Relaxed crystal structures

In2AlAsP2 (R-3m), relaxed in r2SCAN+rVV10:
{"group": "R-3m", "cell": {"a": 4.093, "c": 61.132}, "sites": [["In", "6c", 0, 0, 0.0228], ["In", "6c", 0, 0, 0.2505], ["Al", "6c", 0, 0, 0.1363], ["As", "6c", 0, 0, 0.2927], ["P", "6c", 0, 0, 0.0986], ["P", "6c", 0, 0, 0.4817]]}

In2AlAsP2 (I-4m2), relaxed in r2SCAN+rVV10:
{"group": "I-4m2", "cell": {"a": 4.1, "c": 17.445}, "sites": [["Al", "2a", 0, 0, 0], ["P", "4f", 0, 0.5, 0.0719], ["In", "4e", 0, 0, 0.3413], ["As", "2d", 0, 0.5, 0.75]]}

In2AlAsP2 (Cc), relaxed in r2SCAN+rVV10:
{"group": "Cc", "cell": {"a": 7.113, "b": 12.312, "c": 7.082, "beta": 109.25}, "sites": [["Al", "4a", 0, 0.9199, 0], ["In", "4a", 0.0107, 0.2419, 0.0001], ["In", "4a", 0.0135, 0.588, 0.007], ["As", "4a", 0.3646, 0.9145, 0.1174], ["P", "4a", 0.3881, 0.2619, 0.1196], ["P", "4a", 0.3935, 0.5734, 0.1425]]}

In2AlAsP2 (P1), relaxed in r2SCAN+rVV10:
{"group": "P1", "cell": {"a": 5.799, "b": 7.081, "c": 8.224, "alpha": 106.58, "beta": 89.93, "gamma": 65.88}, "sites": [["Al", "1a", 0, 0, 0], ["Al", "1a", 0.6627, 0.6664, 0.153], ["In", "1a", 0.3422, 0.3214, 0.3126], ["In", "1a", 0.0176, -0.0057, 0.4907], ["In", "1a", 0.6642, 0.6779, 0.676], ["In", "1a", 0.3255, 0.3371, 0.8446], ["P", "1a", 0.2635, -0.0219, 0.2239], ["As", "1a", 0.9019, 0.6633, 0.3985], ["As", "1a", 0.5781, 0.3322, 0.581], ["P", "1a", 0.2317, 0.0032, 0.7628], ["P", "1a", 0.91, 0.6879, 0.9333], ["P", "1a", 0.6184, 0.3318, 0.0767]]}

In2AlAsP2 (P2), relaxed in r2SCAN+rVV10:
{"group": "P2", "cell": {"a": 5.806, "b": 52.191, "c": 5.805, "beta": 90.02}, "sites": [["Al", "1a", 0, 0, 0], ["In", "1d", 0.5, -0.0001, 0.5], ["Al", "1b", 0, 0.0526, 0.5], ["In", "1c", 0.5, 0.0531, 0], ["Al", "1d", 0.5, 0.1056, 0.5], ["In", "1a", 0, 0.1056, 0], ["Al", "1c", 0.5, 0.1584, 0], ["In", "1b", 0, 0.1583, 0.5], ["Al", "1a", 0, 0.2111, 0], ["In", "1d", 0.5, 0.2111, 0.5], ["Al", "1b", 0, 0.2639, 0.5], ["In", "1c", 0.5, 0.2639, 0], ["Al", "1d", 0.5, 0.3167, 0.5], ["In", "1a", 0, 0.3166, 0], ["Al", "1c", 0.5, 0.3694, 0], ["In", "1b", 0, 0.3694, 0.5], ["Al", "1a", 0, 0.4222, 0], ["In", "1d", 0.5, 0.4222, 0.5], ["Al", "1b", 0, 0.4749, 0.5], ["In", "1c", 0.5, 0.475, 0], ["Al", "1d", 0.5, 0.5279, 0.5], ["In", "1a", 0, 0.5274, 0], ["Al", "1c", 0.5, 0.5807, 0], ["In", "1b", 0, 0.5802, 0.5], ["In", "1a", 0, 0.636, 0], ["In", "1d", 0.5, 0.6351, 0.5], ["In", "1b", 0, 0.6972, 0.5], ["In", "1c", 0.5, 0.696, 0], ["In", "1a", 0, 0.7579, 0], ["In", "1d", 0.5, 0.7576, 0.5], ["In", "1b", 0, 0.8191, 0.5], ["In", "1c", 0.5, 0.8187, 0], ["In", "1a", 0, 0.8806, 0], ["In", "1d", 0.5, 0.8795, 0.5], ["In", "1b", 0, 0.9417, 0.5], ["In", "1c", 0.5, 0.9406, 0], ["P", "2e", 0.2248, 0.0264, 0.2483], ["P", "2e", 0.2494, 0.0792, 0.7223], ["P", "2e", 0.2769, 0.132, 0.2498], ["P", "2e", 0.2499, 0.1847, 0.7767], ["P", "2e", 0.2232, 0.2375, 0.25], ["P", "2e", 0.25, 0.2903, 0.7232], ["P", "2e", 0.2768, 0.343, 0.25], ["P", "2e", 0.2501, 0.3958, 0.7767], ["P", "2e", 0.2231, 0.4486, 0.2498], ["P", "2e", 0.2506, 0.5013, 0.7223], ["P", "2e", 0.2757, 0.5541, 0.2475], ["P", "2e", 0.2593, 0.6068, 0.7646], ["As", "2e", 0.2487, 0.6661, 0.2548], ["As", "2e", 0.2513, 0.7272, 0.7529], ["As", "2e", 0.2499, 0.7883, 0.2517], ["As", "2e", 0.2489, 0.8495, 0.7529], ["As", "2e", 0.2508, 0.9106, 0.2551], ["As", "2e", 0.2407, 0.9718, 0.7657]]}

In2AlAsP2 (Cmc21), relaxed in r2SCAN+rVV10:
{"group": "Cmc2_1", "cell": {"a": 4.087, "b": 21.364, "c": 6.717}, "sites": [["Al", "4a", 0, 0.0528, 0], ["In", "4a", 0, 0.3969, 0.0061], ["In", "4a", 0, 0.7163, -0.0051], ["P", "4a", 0, 0.0486, 0.3578], ["P", "4a", 0, 0.3983, 0.3882], ["As", "4a", 0, 0.7189, 0.3807]]}

In2AlAsP2 (P63mc), relaxed in r2SCAN+rVV10:
{"group": "P6_3mc", "cell": {"a": 12.304, "c": 6.706}, "sites": [["Al", "6c", 0.4436, 0.5564, 0], ["In", "6c", 0.1181, 0.8819, -0.0072], ["In", "6c", 0.7722, 0.2278, 0.0004], ["P", "6c", 0.4516, 0.5484, 0.3581], ["As", "6c", 0.1134, 0.8866, 0.378], ["P", "6c", 0.768, 0.232, 0.3834]]}

In2AlAsP2 (P1), relaxed in r2SCAN+rVV10:
{"group": "P1", "cell": {"a": 5.804, "b": 7.089, "c": 12.325, "alpha": 106.7, "beta": 90.08, "gamma": 65.81}, "sites": [["Al", "1a", 0, 0, 0], ["Al", "1a", 0.6693, 0.6669, 0.1001], ["In", "1a", 0.3462, 0.3204, 0.2065], ["In", "1a", 0.0213, 0.0007, 0.3264], ["In", "1a", 0.6698, 0.6711, 0.4435], ["Al", "1a", 0.3322, 0.3356, 0.5557], ["In", "1a", -0.0036, 0.0036, 0.6604], ["In", "1a", 0.6789, 0.6635, 0.7743], ["In", "1a", 0.3379, 0.347, 0.8912], ["P", "1a", 0.2669, -0.0223, 0.1472], ["As", "1a", 0.9109, 0.6655, 0.2629], ["As", "1a", 0.5716, 0.3315, 0.3909], ["P", "1a", 0.2587, 0.019, 0.5006], ["P", "1a", 0.9417, 0.6521, 0.6053], ["P", "1a", 0.5697, 0.3366, 0.7123], ["As", "1a", 0.2398, 0.0052, 0.8387], ["P", "1a", 0.9117, 0.6869, 0.9514], ["P", "1a", 0.623, 0.334, 0.05]]}

In2AlAsP2 (C2), relaxed in r2SCAN+rVV10:
{"group": "C2", "cell": {"a": 11.609, "b": 11.609, "c": 9.175, "beta": 108.48}, "sites": [["In", "2a", 0, 0, 0], ["In", "2a", 0, 0.4771, 0], ["In", "4c", 0.0882, 0.735, 0.3408], ["In", "4c", 0.166, 0.9918, 0.6491], ["In", "4c", 0.2405, 0.2395, 0.008], ["Al", "4c", 0.0822, 0.2417, 0.3406], ["Al", "4c", 0.1632, 0.4858, 0.665], ["As", "4c", 0.0831, 0.8672, 0.8269], ["As", "4c", 0.1685, 0.6122, 0.1594], ["P", "2b", 0, 0.1289, 0.5], ["P", "2b", 0, 0.5993, 0.5], ["P", "4c", 0.0778, 0.3609, 0.8166], ["P", "4c", 0.1708, 0.115, 0.1948], ["P", "4c", 0.2362, 0.3632, 0.5042]]}

In2AlAsP2 (P2), relaxed in r2SCAN+rVV10:
{"group": "P2", "cell": {"a": 5.806, "b": 5.805, "c": 52.187, "beta": 89.97}, "sites": [["Al", "2e", 0.2499, 0.4997, 0.0264], ["In", "2e", 0.7498, -0.0003, 0.0264], ["Al", "2e", 0.2496, -0.0004, 0.0792], ["In", "2e", 0.7497, 0.4998, 0.0792], ["Al", "2e", 0.7493, -0.0002, 0.1319], ["In", "2e", 0.2496, 0.4995, 0.1319], ["Al", "2e", 0.7496, 0.5, 0.1847], ["In", "2e", 0.2486, -0.0011, 0.1847], ["Al", "2e", 0.2499, 0.4985, 0.2377], ["In", "2e", 0.7476, 0.0009, 0.2372], ["Al", "2e", 0.2445, 0.9952, 0.2904], ["In", "2e", 0.7539, 0.5046, 0.2902], ["In", "2e", 0.7565, 0.9972, 0.3477], ["In", "2e", 0.2466, 0.5071, 0.3467], ["In", "2e", 0.2523, 0.0031, 0.4077], ["In", "2e", 0.7489, 0.4998, 0.4088], ["In", "2e", 0.7511, 0.0009, 0.4696], ["In", "2e", 0.2495, 0.5025, 0.4692], ["P", "1a", 0, 0.7229, 0], ["P", "1c", 0.5, 0.2766, 0], ["P", "2e", 0.0265, 0.2497, 0.0528], ["P", "2e", 0.4729, 0.7497, 0.0528], ["P", "2e", -0.0004, 0.7764, 0.1056], ["P", "2e", 0.4995, 0.223, 0.1055], ["P", "2e", 0.9724, 0.2494, 0.1583], ["P", "2e", 0.5263, 0.7499, 0.1583], ["P", "2e", -0.0006, 0.7219, 0.2112], ["P", "2e", 0.4982, 0.2773, 0.2109], ["P", "2e", 0.0244, 0.2472, 0.2638], ["P", "2e", 0.4735, 0.7514, 0.2638], ["P", "2e", 0.009, 0.7654, 0.3174], ["As", "2e", 0.4904, 0.2352, 0.3176], ["As", "2e", 0.0002, 0.257, 0.3777], ["As", "2e", 0.5023, 0.747, 0.3777], ["As", "2e", 0.0015, 0.7546, 0.4386], ["As", "2e", 0.4991, 0.2487, 0.4391], ["As", "1b", 0, 0.2535, 0.5], ["As", "1d", 0.5, 0.7502, 0.5]]}

In2AlAsP2 (P21), relaxed in r2SCAN+rVV10:
{"group": "P2_1", "cell": {"a": 7.087, "b": 6.718, "c": 7.089, "beta": 119.86}, "sites": [["In", "2a", 0.1717, 0, 0.1587], ["In", "2a", 0.1799, 0.511, 0.506], ["Al", "2a", 0.4918, 0.501, 0.1529], ["As", "2a", 0.1871, 0.1204, 0.5182], ["P", "2a", 0.1841, 0.62, 0.1637], ["P", "2a", 0.4976, 0.1464, 0.1457]]}
